Relaxed structures: P4/mmm FePt(101) on P63mc BeO(0001)A

2 cells of FePt(101) on 4 of BeO(0001)A, with [1-1-1] along [11-20]; the film is strained by +1.1% and −1.4% in the plane and +0.1% along its normal. The learned potential PET-MAD placed the film on the substrate, for up to three pairs of terminations. DFT then relaxed up to 6 Å on each side of the interface, with the rest of the substrate held and the rest of the film rigid, and the same atoms of each slab alone.

The interface (36 Be, 12 Fe, 36 O and 12 Pt atoms), relaxed in r2SCAN+rVV10:
96
Lattice="5.3774 0 0 -2.6887 4.657 0 0 0 44.8" pbc="T T F"
O 1.344 0.777 6.646
O -0.002 3.108 6.646
O 2.69 3.108 6.645
Be -1.345 3.884 7.05
Be 0.241 1.694 7.166
Be 2.448 1.693 7.164
Be 1.344 3.609 7.162
O -0.014 1.545 8.742
O 2.703 1.545 8.742
O 1.344 3.898 8.741
O -1.345 3.882 8.791
Be 1.344 0.745 9.3
Be 4.033 0.777 9.297
Be -0.028 3.122 9.299
Be 2.716 3.122 9.3
O 1.344 0.776 10.934
O 4.033 0.776 10.934
O 0 3.105 10.934
O 2.689 3.105 10.934
Be 0 1.552 11.467
Be 2.689 1.552 11.467
Be -1.344 3.881 11.467
Be 1.344 3.881 11.467
O 0 1.552 13.117
O 2.689 1.552 13.117
O -1.344 3.881 13.117
O 1.344 3.881 13.117
Be 1.344 0.776 13.65
Be 4.033 0.776 13.65
Be 0 3.105 13.65
Be 2.689 3.105 13.65
O 1.344 0.776 15.3
O 4.033 0.776 15.3
O 0 3.105 15.3
O 2.689 3.105 15.3
Be 0 1.552 15.834
Be 2.689 1.552 15.834
Be -1.344 3.881 15.834
Be 1.344 3.881 15.834
O 0 1.552 17.484
O 2.689 1.552 17.484
O -1.344 3.881 17.484
O 1.344 3.881 17.484
Be 1.344 0.776 18.017
Be 4.033 0.776 18.017
Be 0 3.105 18.017
Be 2.689 3.105 18.017
O 1.344 0.776 19.667
O 4.033 0.776 19.667
O 0 3.105 19.667
O 2.689 3.105 19.667
Be 0 1.552 20.2
Be 2.689 1.552 20.2
Be -1.344 3.881 20.2
Be 1.344 3.881 20.2
O -0.006 1.549 21.843
O 2.687 1.558 21.843
O -1.347 3.879 21.845
O 1.348 3.876 21.843
Be 1.347 0.779 22.368
Be 4.019 0.768 22.386
Be 0.004 3.106 22.369
Be 2.687 3.104 22.401
O 1.347 0.775 24.004
O 4.002 0.759 24.016
O 0.001 3.106 24.005
O 2.706 3.115 24.084
Be -0.022 1.538 24.502
Be -1.303 3.904 24.509
Be 2.669 1.523 24.63
Be 1.308 3.88 24.633
O -0.067 1.507 26.039
Pt 2.769 0.042 26.973
Pt 1.631 2.489 26.956
Fe 0.121 0.021 27.232
Fe -1.26 2.416 27.234
Fe 2.771 1.591 29.246
Fe 1.416 3.935 29.245
Pt 0.118 1.623 29.328
Pt -1.248 3.94 29.34
Fe 1.43 0.826 31.482
Pt 4.096 0.81 31.487
Pt 2.754 3.14 31.498
Fe 0.088 3.152 31.481
Fe 0.011 0 33.679
Pt 2.7 0 33.679
Fe -1.333 2.329 33.679
Pt 1.355 2.329 33.679
Pt -0.06 1.512 35.88
Fe 2.629 1.512 35.88
Pt -1.404 3.84 35.88
Fe 1.284 3.84 35.88
Fe 1.214 0.695 38.08
Pt 3.902 0.695 38.08
Fe -0.131 3.023 38.08
Pt 2.558 3.023 38.08

The strained slab of P4/mmm FePt(101) alone (12 Fe and 12 Pt atoms), relaxed in r2SCAN+rVV10:
24
Lattice="5.3774 0 0 -2.6887 4.657 0 0 0 25.6" pbc="T T F"
Fe 0.173 0.123 7.266
Fe -1.171 2.451 7.266
Pt 2.894 0.145 7.4
Pt 1.55 2.474 7.4
Pt -0.112 1.5 9.46
Pt -1.456 3.829 9.46
Fe 2.571 1.499 9.587
Fe 1.227 3.827 9.587
Fe 1.25 0.722 11.699
Pt 3.954 0.735 11.719
Fe -0.094 3.051 11.699
Pt 2.61 3.064 11.719
Pt 1.255 2.269 13.9
Fe 3.944 2.269 13.9
Pt -0.089 4.597 13.9
Fe 2.6 4.597 13.9
Pt -0.16 1.452 16.101
Fe 2.529 1.452 16.101
Pt -1.504 3.78 16.101
Fe 1.185 3.78 16.101
Fe 1.114 0.635 18.301
Pt 3.802 0.635 18.301
Fe -0.231 2.963 18.301
Pt 2.458 2.963 18.301

The interface (36 Be, 12 Fe, 36 O and 12 Pt atoms), relaxed in r2SCAN+rVV10:
96
Lattice="5.3774 0 0 -2.6887 4.657 0 0 0 44.8" pbc="T T F"
Be -1.344 2.332 6.692
O 4.033 0.873 7.257
O -0.081 3.062 7.258
O 2.77 3.061 7.257
O 1.344 0.78 7.414
Be 1.344 3.884 7.648
Be 0.093 1.503 7.911
Be 2.596 1.503 7.908
Be -1.345 3.991 7.908
O 1.343 3.883 9.397
O -0.001 1.554 9.523
O 2.688 1.554 9.521
O -1.346 3.882 9.521
Be 4.032 0.769 10.02
Be 0.007 3.111 10.02
Be 2.68 3.111 10.02
Be 1.344 0.777 10.055
O 1.344 0.776 11.671
O 4.033 0.776 11.671
O 0 3.105 11.671
O 2.689 3.105 11.671
Be 0 1.552 12.204
Be 2.689 1.552 12.204
Be -1.344 3.881 12.204
Be 1.344 3.881 12.204
O 0 1.552 13.854
O 2.689 1.552 13.854
O -1.344 3.881 13.854
O 1.344 3.881 13.854
Be 1.344 0.776 14.387
Be 4.033 0.776 14.387
Be 0 3.105 14.387
Be 2.689 3.105 14.387
O 1.344 0.776 16.037
O 4.033 0.776 16.037
O 0 3.105 16.037
O 2.689 3.105 16.037
Be 0 1.552 16.57
Be 2.689 1.552 16.57
Be -1.344 3.881 16.57
Be 1.344 3.881 16.57
O 0 1.552 18.22
O 2.689 1.552 18.22
O -1.344 3.881 18.22
O 1.344 3.881 18.22
Be 1.344 0.776 18.753
Be 4.033 0.776 18.753
Be 0 3.105 18.753
Be 2.689 3.105 18.753
O 1.344 0.776 20.403
O 4.033 0.776 20.403
O 0 3.105 20.403
O 2.689 3.105 20.403
Be 0 1.552 20.936
Be 2.689 1.552 20.936
Be -1.344 3.881 20.936
Be 1.344 3.881 20.936
O 2.698 1.542 22.561
O -0.011 1.558 22.602
O -1.331 3.878 22.561
O 1.335 3.886 22.586
Be 1.353 0.771 23.032
Be 2.677 3.111 23.118
Be 4.021 0.748 23.176
Be 0.018 3.13 23.176
O 1.349 0.774 24.65
O 2.735 3.078 24.679
O 4.022 0.837 24.872
O -0.058 3.084 24.872
Be 0.016 1.543 25.037
Be 2.657 1.612 25.131
Be -1.412 3.878 25.131
Fe 4.172 0.718 27.017
Fe 0.12 3.014 27.017
Pt 1.486 0.695 27.398
Pt 2.785 3.049 27.393
Pt -0.483 1.831 29.282
Pt 0.843 4.17 29.287
Fe 2.18 1.859 29.578
Fe -1.864 4.168 29.578
Pt 2.232 0.264 31.635
Fe 4.887 0.28 31.578
Fe 0.856 2.613 31.578
Pt 3.585 2.587 31.637
Pt 0.866 1.052 33.807
Fe 3.555 1.052 33.807
Fe -0.478 3.381 33.807
Pt 2.211 3.381 33.807
Pt -0.549 1.869 36.007
Fe 2.14 1.869 36.007
Fe -1.893 4.198 36.007
Pt 0.796 4.198 36.007
Pt 2.069 0.358 38.207
Fe 4.758 0.358 38.207
Fe 0.725 2.686 38.207
Pt 3.413 2.686 38.207
